Relaxed point defects in V12Al3C8 (P63/mcm)

Each is one defect in a periodic cell, named by the atoms that it adds and removes. Nearby atoms may have rearranged, and its site needn't be the most stable one. Unless it was free, the lattice is the bulk crystal's, which may come from another functional.

One interstitial P atom (Al18C48PV72), relaxed in r2SCAN with the lattice free:
139
Lattice="-7.5771 -4.3747 0 7.5771 -4.3747 0 0 0 22.6478" pbc="T T T"
V -3.418 -5.922 1.242
V 1.641 -5.908 1.236
V -0.737 -4.374 1.242
V 4.298 -4.374 1.236
V -3.418 -2.826 1.242
V 1.641 -2.841 1.236
V -0.923 -7.148 1.272
V -5.728 -4.374 1.272
V -0.923 -1.601 1.272
C 0.851 -7.276 2.437
C 3.369 -5.833 2.412
C 0.843 -4.374 2.412
C 5.877 -4.374 2.437
C 3.369 -2.916 2.412
C 0.851 -1.473 2.437
C -1.705 -5.794 2.458
C -4.164 -4.374 2.458
C -1.705 -2.955 2.458
V 2.526 -7.287 3.531
V 0.005 -5.831 3.531
V 5.049 -5.83 3.531
V -2.525 -4.374 3.496
V 2.527 -4.374 3.45
V 0.005 -2.918 3.531
V 5.049 -2.919 3.531
V 2.526 -1.462 3.531
V 0.001 0 3.481
Al -0.831 -7.308 5.663
Al -3.361 -5.822 5.67
Al 1.697 -5.811 5.665
Al -5.912 -4.374 5.663
Al -0.853 -4.374 5.67
Al 4.186 -4.374 5.665
Al -3.361 -2.926 5.67
Al 1.697 -2.938 5.665
Al -0.831 -1.441 5.663
V -2.525 -7.29 7.786
V -5.05 -5.832 7.786
V 0 -5.832 7.786
V -5.05 -2.916 7.786
V 0 -2.917 7.786
V -2.525 -1.459 7.786
V -2.525 -4.374 7.864
V 2.527 -4.374 7.867
V 0.001 0 7.866
C 0.842 -7.292 8.903
C -1.684 -5.831 8.902
C 3.368 -5.831 8.902
C -4.207 -4.374 8.902
C 0.845 -4.374 8.902
C 5.896 -4.374 8.903
C -1.684 -2.918 8.902
C 3.368 -2.918 8.902
C 0.842 -1.457 8.903
V -0.898 -7.193 10.076
V -3.423 -5.93 10.075
V 1.628 -5.931 10.075
V -5.779 -4.374 10.076
V -0.728 -4.374 10.075
V 4.324 -4.374 10.075
V -3.423 -2.819 10.075
V 1.628 -2.818 10.075
V -0.898 -1.556 10.076
C 0.001 -5.832 11.306
C -5.05 -2.916 11.306
C 0.001 -2.916 11.306
C 5.052 -2.916 11.306
C -2.525 -1.458 11.306
C 2.527 -1.458 11.306
V 0.9 -7.193 12.536
V -1.626 -5.931 12.537
V 3.425 -5.93 12.537
V -4.322 -4.374 12.537
V 0.73 -4.374 12.537
V 5.781 -4.374 12.536
V -1.626 -2.818 12.537
V 3.425 -2.819 12.537
V 0.9 -1.556 12.536
C -0.84 -7.292 13.709
C -3.366 -5.831 13.71
C 1.686 -5.831 13.709
C -5.894 -4.374 13.709
C -0.842 -4.374 13.71
C 4.209 -4.374 13.709
C -3.366 -2.918 13.71
C 1.686 -2.918 13.709
C -0.84 -1.457 13.709
V -2.525 -4.374 14.745
V 2.527 -4.374 14.748
V 0.001 0 14.746
V 0.002 -5.832 14.825
V -5.05 -2.916 14.825
V 0.002 -2.917 14.825
V 5.052 -2.916 14.825
V -2.525 -1.458 14.825
V 2.527 -1.459 14.825
Al 0.833 -7.308 16.949
Al -1.695 -5.811 16.947
Al 3.363 -5.822 16.942
Al -4.184 -4.374 16.947
Al 0.855 -4.374 16.942
Al 5.914 -4.374 16.949
Al -1.695 -2.938 16.947
Al 3.363 -2.926 16.942
Al 0.833 -1.441 16.949
V -2.524 -7.287 19.081
V -5.047 -5.83 19.081
V -0.003 -5.831 19.081
V 2.527 -4.374 19.116
V -5.047 -2.919 19.081
V -0.003 -2.918 19.081
V -2.524 -1.462 19.081
V 0.001 0 19.131
V -2.525 -4.374 19.161
C -0.849 -7.276 20.175
C -3.367 -5.833 20.2
C 1.707 -5.794 20.154
C -5.875 -4.374 20.175
C -0.841 -4.374 20.2
C 4.166 -4.374 20.154
C 1.707 -2.955 20.154
C -3.367 -2.916 20.2
C -0.849 -1.473 20.175
V 0.925 -7.148 21.34
V 5.73 -4.374 21.34
V 0.925 -1.601 21.34
V -1.639 -5.908 21.376
V 3.42 -5.922 21.369
V -4.296 -4.374 21.376
V 0.739 -4.374 21.369
V -1.639 -2.841 21.376
V 3.42 -2.826 21.369
C 0.001 -5.805 22.63
C -5.026 -2.902 22.63
C 0.001 -2.944 22.63
C 5.029 -2.902 22.63
C -2.549 -1.472 22.63
C 2.551 -1.472 22.63
P 0.001 0 22.63
